Relaxed point defects in ZnSbAlTe (P3m1)

Each is one defect in a periodic cell, named by the atoms that it adds and removes. Nearby atoms may have rearranged, and its site needn't be the most stable one. Unless it was free, the lattice is the bulk crystal's, which may come from another functional.

Zn in place of one Sb atom (Al21Sb20Te21Zn22, charge -1), relaxed in r2SCAN+rVV10:
84
Lattice="8.6682 7.5068 0 10.8352 -3.7534 0 4.3341 0 -21.1826" pbc="T T T"
Sb 4.374 -0.011 -18.6
Sb 8.713 -0.02 -18.604
Sb 13.038 -0.003 -18.594
Sb 17.37 -0.009 -18.637
Sb 15.194 3.725 -18.609
Sb 19.538 3.743 -18.594
Sb 10.887 3.761 -18.628
Al 8.718 2.512 -17.791
Al 10.883 -1.257 -17.701
Al 15.215 -1.25 -17.726
Al 13.023 2.504 -17.696
Al 17.367 2.49 -17.729
Al 15.21 6.237 -17.735
Al 10.871 6.258 -17.707
Sb 8.714 2.503 -15.133
Sb 15.222 6.241 -15.06
Sb 10.897 -1.279 -15.002
Sb 15.266 -1.293 -15.042
Sb 13.011 2.489 -14.999
Sb 17.355 2.46 -15.043
Sb 10.866 6.236 -15.012
Al 15.18 1.217 -14.159
Al 17.372 4.97 -14.178
Al 13.1 -2.51 -14.133
Al 6.641 1.226 -14.099
Al 10.817 1.246 -14.145
Al 8.687 4.975 -14.148
Al 13.056 5.016 -14.136
Zn 6.525 1.513 -11.716
Sb 10.533 1.204 -11.456
Sb 15.022 1.268 -11.475
Sb 17.401 4.935 -11.486
Sb 8.563 4.977 -11.453
Sb 13.284 -2.541 -11.434
Sb 13.012 5.086 -11.437
Al 8.138 -0.102 -10.735
Al 12.83 -0.022 -10.67
Al 15.158 3.748 -10.654
Al 10.782 3.752 -10.658
Al 17.14 -0.112 -10.642
Al 19.662 3.74 -10.643
Al 4.854 0.084 -10.49
Te 8.581 -0.021 -8.027
Te 12.942 -0.012 -7.984
Te 10.786 3.731 -7.975
Te 19.492 3.741 -7.97
Te 6.435 3.778 -7.956
Te 15.147 3.757 -7.965
Te 4.326 -0.014 -7.871
Zn 10.765 -1.247 -7.094
Zn 8.588 2.479 -7.1
Zn 12.97 2.499 -7.091
Zn 6.49 -1.257 -6.983
Zn 15.127 -1.239 -7.04
Zn 17.301 2.51 -7.048
Zn 10.8 6.226 -7.048
Te 10.815 -1.261 -4.486
Te 8.651 2.491 -4.492
Te 12.993 2.5 -4.483
Te 10.829 6.24 -4.454
Te 6.496 -1.263 -4.402
Te 4.303 2.501 -4.443
Te 17.328 2.507 -4.45
Zn 12.976 -2.51 -3.551
Zn 10.823 1.25 -3.588
Zn 6.487 1.263 -3.553
Zn 15.158 1.258 -3.554
Zn 8.659 4.993 -3.568
Zn 8.67 -2.503 -3.533
Zn 12.991 4.995 -3.537
Te 2.177 1.24 -0.958
Te 10.835 1.242 -0.99
Te 6.512 1.254 -0.961
Te 15.182 1.251 -0.962
Te 8.687 4.999 -0.976
Te 8.685 -2.506 -0.946
Te 13.013 4.99 -0.947
Zn 13.004 0.005 -0.054
Zn 4.356 -0.003 -0.026
Zn 8.675 0.008 -0.021
Zn 10.84 3.738 -0.03
Zn 6.527 3.766 -0.042
Zn 15.189 3.753 -0.018
Zn 8.681 7.5 -0.022

Zn in place of one Sb atom (Al21Sb20Te21Zn22, charge -3), relaxed in r2SCAN+rVV10:
84
Lattice="8.6682 7.5068 0 10.8352 -3.7534 0 4.3341 0 -21.1826" pbc="T T T"
Sb 4.341 0.002 -18.595
Sb 8.667 -0.002 -18.596
Sb 13.001 0.004 -18.605
Sb 17.34 -0.008 -18.599
Sb 15.175 3.744 -18.604
Sb 19.508 3.749 -18.592
Sb 10.841 3.755 -18.603
Al 10.835 -1.242 -17.697
Al 15.163 -1.237 -17.685
Al 8.679 2.512 -17.685
Al 13.005 2.511 -17.69
Al 17.34 2.501 -17.693
Al 21.679 2.511 -17.689
Al 15.171 6.251 -17.685
Sb 10.828 -1.255 -15.019
Sb 15.217 -1.283 -15.023
Sb 8.622 2.468 -15.024
Sb 13.001 2.501 -15.01
Sb 17.34 2.493 -15.015
Sb 10.837 6.258 -15.01
Sb 15.175 6.312 -15.023
Al 13.019 -2.472 -14.129
Al 15.166 1.226 -14.134
Al 10.812 1.27 -14.133
Al 8.677 4.978 -14.129
Al 13.03 5.025 -14.13
Al 17.308 5.014 -14.13
Al 6.501 1.261 -13.855
Zn 6.508 1.232 -11.486
Sb 15.256 1.25 -11.452
Sb 13.026 -2.529 -11.444
Sb 10.818 1.181 -11.449
Sb 8.629 4.982 -11.446
Sb 17.337 5.04 -11.445
Sb 12.959 5.06 -11.447
Al 8.434 0.144 -10.752
Al 4.568 0.166 -10.758
Al 6.517 3.457 -10.752
Al 13.049 0.015 -10.696
Al 10.827 3.722 -10.703
Al 15.143 3.781 -10.7
Al 19.498 3.756 -10.675
Te 4.314 -0.012 -7.997
Te 8.688 -0.018 -7.998
Te 13.012 -0.008 -7.983
Te 10.821 3.729 -7.986
Te 19.502 3.746 -7.969
Te 6.503 3.764 -7.991
Te 15.172 3.774 -7.984
Zn 6.497 -1.198 -7.105
Zn 10.821 -1.24 -7.091
Zn 4.363 2.485 -7.107
Zn 8.636 2.474 -7.101
Zn 13.008 2.51 -7.108
Zn 17.328 2.487 -7.088
Zn 10.855 6.251 -7.096
Te 6.499 -1.253 -4.476
Te 10.852 -1.263 -4.468
Te 4.33 2.501 -4.48
Te 8.672 2.5 -4.475
Te 13.005 2.5 -4.484
Te 17.334 2.517 -4.462
Te 10.829 6.244 -4.469
Zn 8.669 -2.483 -3.557
Zn 2.178 1.248 -3.551
Zn 6.499 1.259 -3.579
Zn 10.84 1.251 -3.581
Zn 15.17 1.254 -3.57
Zn 8.662 5.004 -3.556
Zn 13.003 5.005 -3.566
Te 8.668 -2.503 -0.959
Te 2.174 1.246 -0.954
Te 6.504 1.247 -0.978
Te 10.837 1.247 -0.979
Te 15.17 1.248 -0.967
Te 8.668 5.003 -0.96
Te 13.006 4.998 -0.965
Zn 10.836 -3.747 -0.011
Zn 4.343 0.001 -0.012
Zn 8.669 0.01 -0.022
Zn 12.998 0.006 -0.014
Zn 10.833 3.749 -0.021
Zn 6.507 3.751 -0.021
Zn 15.169 3.754 -0.012

Al in place of one Te atom (Al22Sb21Te20Zn21, charge +1), relaxed in r2SCAN+rVV10:
84
Lattice="8.6682 7.5068 0 10.8352 -3.7534 0 4.3341 0 -21.1826" pbc="T T T"
Zn 8.576 -0.207 -21.13
Zn 13.078 -0.202 -21.125
Sb 10.832 3.51 -18.944
Sb 4.349 -0.088 -18.642
Sb 17.325 -0.072 -18.625
Sb 15.171 3.671 -18.625
Sb 19.489 3.659 -18.639
Sb 8.668 -0.112 -18.545
Sb 13.011 -0.106 -18.539
Al 10.833 6.105 -17.913
Al 8.667 2.432 -17.784
Al 12.994 2.433 -17.777
Al 10.845 -1.369 -17.673
Al 15.205 -1.359 -17.703
Al 17.328 2.429 -17.723
Al 15.134 6.149 -17.706
Sb 10.839 6.151 -15.175
Sb 8.688 2.459 -15.087
Sb 12.979 2.461 -15.079
Sb 10.834 -1.318 -15.004
Sb 15.169 -1.298 -15.026
Sb 17.335 2.454 -15.04
Sb 15.168 6.207 -15.027
Al 13.01 -2.598 -14.212
Al 6.52 1.223 -14.179
Al 10.835 1.209 -14.156
Al 15.152 1.23 -14.175
Al 8.678 4.965 -14.19
Al 12.987 4.964 -14.171
Al 17.326 4.958 -14.138
Sb 13.013 -2.543 -11.506
Sb 6.514 1.241 -11.483
Sb 10.837 1.231 -11.46
Sb 15.155 1.255 -11.475
Sb 8.671 4.993 -11.496
Sb 12.986 4.991 -11.474
Sb 17.329 4.994 -11.449
Al 4.348 -0.002 -10.606
Al 8.666 0.001 -10.578
Al 13.009 -0.026 -10.614
Al 17.331 0.006 -10.632
Al 10.821 3.747 -10.594
Al 19.507 3.75 -10.615
Al 15.155 3.767 -10.577
Te 6.501 3.798 -7.964
Te 19.497 3.777 -7.956
Te 4.365 0.014 -7.938
Te 8.664 0.022 -7.91
Te 13.029 -0.003 -7.939
Te 10.801 3.769 -7.929
Te 15.157 3.819 -7.905
Zn 12.99 2.529 -7.081
Zn 10.844 6.301 -7.077
Zn 10.847 -1.218 -7.038
Zn 4.384 2.514 -7.019
Zn 8.619 2.527 -6.998
Zn 17.322 2.551 -7.037
Zn 6.508 -1.187 -6.864
Te 12.94 2.6 -4.487
Te 10.887 6.343 -4.489
Te 10.839 -1.21 -4.443
Te 4.38 2.581 -4.402
Te 8.614 2.572 -4.381
Te 17.332 2.561 -4.446
Te 6.519 -0.983 -4.28
Zn 15.089 1.356 -3.652
Zn 8.601 -2.418 -3.616
Zn 13.034 -2.421 -3.596
Zn 10.802 1.313 -3.585
Zn 8.742 5.106 -3.638
Zn 13.088 5.117 -3.623
Zn 6.485 2.245 -2.714
Te 8.73 -2.567 -0.993
Te 10.731 1.22 -0.97
Te 2.295 1.261 -0.984
Te 15.07 1.316 -1.035
Te 13.001 4.939 -1.006
Te 8.729 5.05 -1.024
Zn 6.472 3.749 -0.554
Al 6.495 1.161 -0.202
Zn 0.106 0.007 -0.043
Zn 12.964 -0.002 -0.041
Zn 10.813 3.711 -0.036
Zn 15.191 3.775 -0.045

Al in place of one Te atom (Al22Sb21Te20Zn21, charge +3), relaxed in r2SCAN+rVV10:
84
Lattice="8.6682 7.5068 0 10.8352 -3.7534 0 4.3341 0 -21.1826" pbc="T T T"
Zn 8.413 -0.158 -21.131
Zn 13.285 -0.169 -21.119
Zn 10.831 4.073 -21.147
Al 10.833 1.242 -20.398
Sb 4.345 -0.009 -18.669
Sb 17.315 0.018 -18.632
Sb 10.835 3.71 -18.566
Sb 19.494 3.716 -18.628
Sb 15.2 3.753 -18.629
Sb 8.703 0.005 -18.546
Sb 12.963 0.015 -18.545
Al 10.836 -1.331 -17.652
Al 15.214 -1.285 -17.716
Al 8.603 2.538 -17.667
Al 13.063 2.547 -17.659
Al 17.337 2.503 -17.687
Al 21.682 2.568 -17.717
Al 15.119 6.231 -17.706
Sb 10.836 -1.261 -15.001
Sb 15.151 -1.25 -15.048
Sb 8.662 2.501 -15.012
Sb 13.002 2.497 -15.003
Sb 17.336 2.498 -15.026
Sb 10.839 6.231 -15.048
Sb 15.184 6.264 -15.04
Al 13.005 -2.517 -14.163
Al 6.486 1.264 -14.162
Al 10.829 1.254 -14.152
Al 15.175 1.254 -14.153
Al 19.498 1.259 -14.151
Al 13.015 5.016 -14.163
Al 17.333 5.001 -14.15
Sb 13.003 -2.516 -11.483
Sb 6.493 1.249 -11.48
Sb 10.829 1.244 -11.476
Sb 15.166 1.244 -11.476
Sb 8.666 4.999 -11.474
Sb 13.004 5.001 -11.484
Sb 17.333 5 -11.474
Al 4.333 0 -10.626
Al 8.659 0.004 -10.631
Al 12.999 -0.002 -10.64
Al 17.333 0.003 -10.625
Al 10.836 3.756 -10.638
Al 15.166 3.755 -10.633
Al 19.501 3.756 -10.63
Te 4.334 -0.003 -7.958
Te 8.663 0.001 -7.964
Te 12.988 -0.003 -7.974
Te 6.497 3.749 -7.958
Te 10.845 3.745 -7.973
Te 15.167 3.748 -7.969
Te 19.499 3.743 -7.968
Zn 6.501 -1.259 -7.098
Zn 10.827 -1.259 -7.101
Zn 15.15 -1.243 -7.103
Zn 8.679 2.513 -7.104
Zn 13.006 2.503 -7.083
Zn 17.331 2.507 -7.092
Zn 10.833 6.252 -7.102
Te 6.493 -1.305 -4.468
Te 10.862 -1.267 -4.492
Te 4.295 2.531 -4.474
Te 8.715 2.512 -4.475
Te 13 2.5 -4.47
Te 17.334 2.529 -4.482
Te 10.809 6.236 -4.493
Zn 6.5 1.253 -4.193
Zn 8.713 -2.476 -3.598
Zn 2.165 1.208 -3.605
Zn 10.863 1.208 -3.602
Zn 15.19 1.303 -3.604
Zn 8.629 5.03 -3.605
Zn 12.947 5.009 -3.6
Te 8.672 -2.523 -0.989
Te 15.131 1.233 -0.998
Te 2.192 1.271 -0.998
Te 10.824 1.274 -0.995
Te 8.702 4.971 -1.001
Te 13.038 4.993 -0.992
Zn 8.696 7.486 -0.083
Zn 12.974 0.008 -0.034
Zn 15.186 3.735 -0.029
Zn 10.859 3.756 -0.03

Al in place of one Te atom (Al22Sb21Te20Zn21, charge -1), relaxed in r2SCAN+rVV10:
84
Lattice="8.6682 7.5068 0 10.8352 -3.7534 0 4.3341 0 -21.1826" pbc="T T T"
Sb 4.345 0 -18.609
Sb 8.669 0.018 -18.616
Sb 13.007 -0.004 -18.635
Sb 17.348 0.016 -18.618
Sb 15.171 3.746 -18.602
Sb 10.855 3.763 -18.629
Sb 19.516 3.759 -18.588
Al 15.18 -1.234 -17.752
Al 10.835 -1.229 -17.741
Al 8.686 2.53 -17.749
Al 13.004 2.495 -17.735
Al 17.345 2.517 -17.717
Al 21.683 2.512 -17.723
Al 15.184 6.261 -17.733
Sb 15.188 -1.254 -15.068
Sb 10.837 -1.246 -15.052
Sb 8.701 2.516 -15.065
Sb 13.008 2.467 -15.048
Sb 17.35 2.498 -15.022
Sb 15.197 6.241 -15.042
Sb 10.854 6.252 -15.036
Al 13.012 -2.484 -14.19
Al 15.181 1.243 -14.153
Al 6.536 1.268 -14.216
Al 13.023 4.979 -14.192
Al 10.833 1.25 -14.134
Al 8.687 5.013 -14.142
Al 17.362 5.005 -14.127
Sb 6.517 1.254 -11.556
Sb 13.041 -2.519 -11.523
Sb 15.172 1.222 -11.462
Sb 13.026 4.954 -11.525
Sb 10.817 1.221 -11.435
Sb 8.681 4.998 -11.45
Sb 17.376 4.987 -11.425
Al 4.384 -0.047 -10.651
Al 8.617 0.001 -10.561
Al 12.998 -0.027 -10.591
Al 6.509 3.734 -10.593
Al 10.86 3.747 -10.605
Al 15.184 3.737 -10.61
Al 19.573 3.76 -10.559
Al 4.379 0.318 -8.19
Te 8.306 -0.067 -7.912
Te 12.873 -0.014 -7.934
Te 10.837 3.728 -7.939
Te 15.231 3.693 -7.944
Te 19.83 3.733 -7.909
Te 6.451 3.806 -7.934
Zn 10.642 -1.267 -7.117
Zn 8.592 2.467 -7.096
Zn 13.012 2.455 -7.097
Zn 17.559 2.554 -7.092
Zn 4.234 2.405 -7.03
Zn 14.383 5.997 -6.917
Zn 11.646 6.072 -6.871
Te 10.795 -1.227 -4.498
Te 8.639 2.508 -4.481
Te 12.989 2.545 -4.474
Te 17.343 2.53 -4.484
Te 6.451 -1.24 -4.421
Te 4.298 2.586 -4.432
Te 10.846 6.272 -4.403
Zn 8.656 -2.485 -3.576
Zn 12.985 -2.448 -3.577
Zn 6.441 1.294 -3.569
Zn 10.822 1.276 -3.594
Zn 8.647 5.006 -3.578
Zn 15.148 1.32 -3.547
Zn 12.985 5.027 -3.464
Te 8.665 -2.493 -0.978
Te 2.151 1.278 -0.972
Te 6.492 1.265 -0.97
Te 10.828 1.262 -0.99
Te 15.172 1.289 -0.951
Te 8.674 5.02 -0.976
Te 13 5.005 -0.892
Zn 8.664 0.014 -0.057
Zn 6.505 3.777 -0.052
Zn 10.833 -3.731 -0.035
Zn 4.316 0.03 -0.04
Zn 12.998 0.032 -0.044
Zn 10.822 3.753 -0.027
Zn 15.183 3.78 -0.007

Al in place of one Te atom (Al22Sb21Te20Zn21, charge -3), relaxed in r2SCAN+rVV10:
84
Lattice="8.6682 7.5068 0 10.8352 -3.7534 0 4.3341 0 -21.1826" pbc="T T T"
Sb 4.339 -0.011 -18.599
Sb 8.661 -0.003 -18.623
Sb 13.005 -0.015 -18.626
Sb 17.334 -0.005 -18.609
Sb 10.837 3.747 -18.609
Sb 15.174 3.741 -18.608
Sb 19.502 3.752 -18.601
Al 15.169 -1.251 -17.715
Al 10.826 -1.238 -17.731
Al 8.671 2.507 -17.727
Al 13.004 2.491 -17.733
Al 17.339 2.503 -17.712
Al 21.669 2.505 -17.714
Al 15.173 6.252 -17.711
Sb 10.817 -1.251 -15.052
Sb 13.008 2.475 -15.053
Sb 15.171 -1.269 -15.033
Sb 8.678 2.505 -15.047
Sb 17.337 2.493 -15.025
Sb 15.163 6.247 -15.03
Sb 10.84 6.254 -15.03
Al 12.979 -2.486 -14.136
Al 15.171 1.24 -14.131
Al 6.521 1.26 -14.133
Al 10.835 1.253 -14.136
Al 8.676 5.012 -14.126
Al 12.999 4.976 -14.136
Al 17.328 5.007 -14.128
Sb 13.027 -2.522 -11.482
Sb 6.472 1.225 -11.48
Sb 15.178 1.235 -11.455
Sb 10.835 1.251 -11.455
Sb 13.002 5.031 -11.483
Sb 8.671 5.009 -11.448
Sb 17.326 4.997 -11.45
Al 8.65 0.017 -10.581
Al 12.998 -0.021 -10.582
Al 6.517 3.724 -10.575
Al 10.857 3.769 -10.572
Al 15.137 3.754 -10.578
Al 19.517 3.783 -10.573
Al 4.33 0.006 -10.395
Al 4.334 -0.058 -7.936
Te 8.701 -0.073 -7.936
Te 13.076 0.024 -7.938
Te 6.508 3.739 -7.933
Te 15.163 3.732 -7.935
Te 10.772 3.768 -7.927
Te 19.472 3.754 -7.93
Zn 6.305 -1.127 -7.168
Zn 4.358 2.194 -7.163
Zn 11.015 6.42 -7.158
Zn 10.913 -1.229 -7.105
Zn 8.665 2.441 -7.124
Zn 12.954 2.529 -7.121
Zn 17.317 2.486 -7.107
Te 6.54 -1.286 -4.479
Te 10.849 -1.262 -4.471
Te 4.338 2.524 -4.468
Te 8.656 2.479 -4.481
Te 13.001 2.519 -4.479
Te 17.336 2.488 -4.469
Te 10.794 6.23 -4.473
Zn 8.666 -2.508 -3.57
Zn 2.202 1.231 -3.602
Zn 6.471 1.217 -3.604
Zn 15.161 1.245 -3.571
Zn 10.839 1.257 -3.604
Zn 8.673 4.993 -3.563
Zn 12.998 5.055 -3.608
Te 8.689 -2.523 -0.953
Te 2.163 1.248 -0.975
Te 6.505 1.24 -0.976
Te 10.839 1.243 -0.981
Te 15.166 1.264 -0.951
Te 13.002 4.998 -0.977
Te 8.658 4.98 -0.948
Zn 4.33 0.004 -0.054
Zn 8.674 -0.004 -0.056
Zn 13.001 0 -0.041
Zn 6.491 3.744 -0.034
Zn 10.841 3.747 -0.039
Zn 15.167 3.77 -0.031
Zn 8.681 7.492 -0.029

Al in place of one Te atom (Al22Sb21Te20Zn21, charge +2, atomic moments summing to 0.4 μB), relaxed in r2SCAN+rVV10:
84
Lattice="8.6682 7.5068 0 10.8352 -3.7534 0 4.3341 0 -21.1826" pbc="T T T"
Zn 10.797 3.709 -21.145
Al 10.822 1.14 -20.98
Sb 4.351 0.051 -18.636
Sb 8.753 0.097 -18.607
Sb 12.95 0.099 -18.604
Sb 17.332 0.059 -18.624
Sb 15.191 3.793 -18.618
Sb 19.513 3.786 -18.612
Sb 10.84 3.842 -18.525
Al 15.185 -1.199 -17.766
Al 15.174 6.304 -17.772
Al 10.853 -1.243 -17.674
Al 8.656 2.611 -17.683
Al 13.019 2.611 -17.673
Al 17.348 2.554 -17.711
Al 21.688 2.615 -17.688
Sb 15.148 -1.219 -15.074
Sb 15.199 6.291 -15.08
Sb 10.836 -1.231 -15.007
Sb 8.663 2.524 -15.018
Sb 13.006 2.524 -15.008
Sb 17.343 2.521 -15.037
Sb 10.844 6.283 -15.016
Al 6.483 1.286 -14.185
Al 10.831 1.282 -14.153
Al 15.179 1.278 -14.162
Al 19.507 1.283 -14.157
Al 13.026 5.047 -14.18
Al 17.335 5.026 -14.16
Al 13.009 -2.471 -14.148
Sb 13.006 -2.495 -11.464
Sb 6.49 1.258 -11.491
Sb 10.83 1.258 -11.468
Sb 15.169 1.253 -11.476
Sb 8.668 5.013 -11.472
Sb 13.012 5.022 -11.487
Sb 17.333 5.014 -11.475
Al 4.336 0.014 -10.61
Al 8.656 0.017 -10.627
Al 13 0.016 -10.62
Al 17.335 0.01 -10.626
Al 10.843 3.773 -10.637
Al 15.168 3.766 -10.629
Al 19.501 3.77 -10.626
Te 8.657 -0.003 -7.955
Te 12.993 0.003 -7.954
Te 6.502 3.748 -7.957
Te 15.163 3.743 -7.961
Te 19.499 3.745 -7.96
Te 10.852 3.752 -7.966
Te 4.335 -0.01 -7.937
Zn 6.501 -1.269 -7.058
Zn 10.828 -1.256 -7.085
Zn 15.16 -1.243 -7.084
Zn 8.686 2.512 -7.095
Zn 17.331 2.504 -7.079
Zn 10.825 6.25 -7.066
Zn 13.005 2.504 -7.045
Te 10.859 -1.283 -4.48
Te 4.303 2.516 -4.456
Te 8.718 2.501 -4.466
Te 17.329 2.496 -4.476
Te 10.809 6.214 -4.461
Te 6.495 -1.32 -4.43
Te 13.003 2.477 -4.441
Zn 6.507 1.239 -4.124
Zn 8.719 -2.519 -3.579
Zn 2.163 1.195 -3.576
Zn 10.861 1.19 -3.559
Zn 12.947 4.979 -3.556
Zn 15.189 1.285 -3.536
Zn 8.626 5.014 -3.541
Te 8.705 -2.62 -0.985
Te 2.22 1.212 -0.979
Te 10.758 1.185 -0.962
Te 13.012 4.881 -0.965
Te 15.156 1.173 -0.948
Te 8.633 4.911 -0.95
Zn 4.181 -0.227 -0.019
Zn 8.731 -0.216 -0.035
Zn 12.969 -0.031 -0.03
Zn 10.791 3.683 -0.022
Zn 15.206 3.669 -0.018
Zn 8.727 7.415 -0.04

Al in place of one Te atom (Al22Sb21Te20Zn21, charge -2, atomic moments summing to 0.5 μB), relaxed in r2SCAN+rVV10:
84
Lattice="8.6682 7.5068 0 10.8352 -3.7534 0 4.3341 0 -21.1826" pbc="T T T"
Sb 4.34 -0.012 -18.602
Sb 8.666 -0.001 -18.618
Sb 13.001 -0.012 -18.635
Sb 17.335 0 -18.612
Sb 10.84 3.748 -18.616
Sb 15.172 3.739 -18.607
Sb 19.507 3.75 -18.599
Al 10.831 -1.241 -17.733
Al 15.168 -1.248 -17.736
Al 8.673 2.511 -17.739
Al 13.002 2.49 -17.736
Al 17.34 2.505 -17.716
Al 21.672 2.503 -17.72
Al 15.176 6.251 -17.724
Sb 15.171 -1.265 -15.054
Sb 8.684 2.508 -15.059
Sb 13.007 2.475 -15.052
Sb 10.83 -1.251 -15.047
Sb 17.339 2.494 -15.027
Sb 15.173 6.245 -15.039
Sb 10.844 6.251 -15.034
Al 12.995 -2.49 -14.151
Al 6.522 1.263 -14.178
Al 13.007 4.98 -14.157
Al 15.173 1.238 -14.148
Al 10.833 1.254 -14.142
Al 19.512 1.257 -14.139
Al 17.34 5.007 -14.137
Sb 13.051 -2.52 -11.489
Sb 6.508 1.243 -11.522
Sb 15.183 1.228 -11.465
Sb 10.837 1.251 -11.454
Sb 8.677 5.005 -11.452
Sb 13.02 5.018 -11.497
Sb 17.356 4.995 -11.448
Al 8.652 0.014 -10.588
Al 13.002 -0.018 -10.596
Al 6.519 3.729 -10.581
Al 15.163 3.747 -10.609
Al 10.866 3.774 -10.589
Al 19.552 3.774 -10.581
Al 4.388 0.005 -10.482
Al 4.344 0.028 -7.999
Te 15.21 3.675 -7.951
Te 8.545 -0.065 -7.933
Te 12.966 0.034 -7.943
Te 6.455 3.717 -7.93
Te 19.615 3.745 -7.923
Te 10.792 3.783 -7.929
Zn 6.189 -1.323 -7.101
Zn 10.792 -1.227 -7.106
Zn 4.216 2.259 -7.132
Zn 8.639 2.463 -7.104
Zn 12.964 2.527 -7.1
Zn 17.432 2.472 -7.103
Zn 11.121 6.329 -6.982
Te 6.506 -1.273 -4.464
Te 10.832 -1.251 -4.48
Te 4.321 2.538 -4.47
Te 8.657 2.49 -4.477
Te 13.008 2.524 -4.475
Te 17.338 2.497 -4.477
Te 10.815 6.244 -4.387
Zn 8.665 -2.502 -3.575
Zn 13.022 -2.481 -3.572
Zn 6.461 1.245 -3.601
Zn 10.842 1.263 -3.6
Zn 15.162 1.254 -3.561
Zn 8.65 4.991 -3.55
Zn 13.009 5.029 -3.541
Te 8.685 -2.517 -0.967
Te 6.501 1.245 -0.984
Te 10.837 1.247 -0.988
Te 2.161 1.255 -0.961
Te 15.169 1.265 -0.952
Te 8.661 4.987 -0.948
Te 13.005 4.997 -0.938
Zn 8.671 -0.001 -0.063
Zn 4.332 0.011 -0.044
Zn 12.999 0.007 -0.04
Zn 6.494 3.746 -0.038
Zn 10.834 3.744 -0.034
Zn 15.178 3.765 -0.025
Zn 8.677 7.498 -0.028
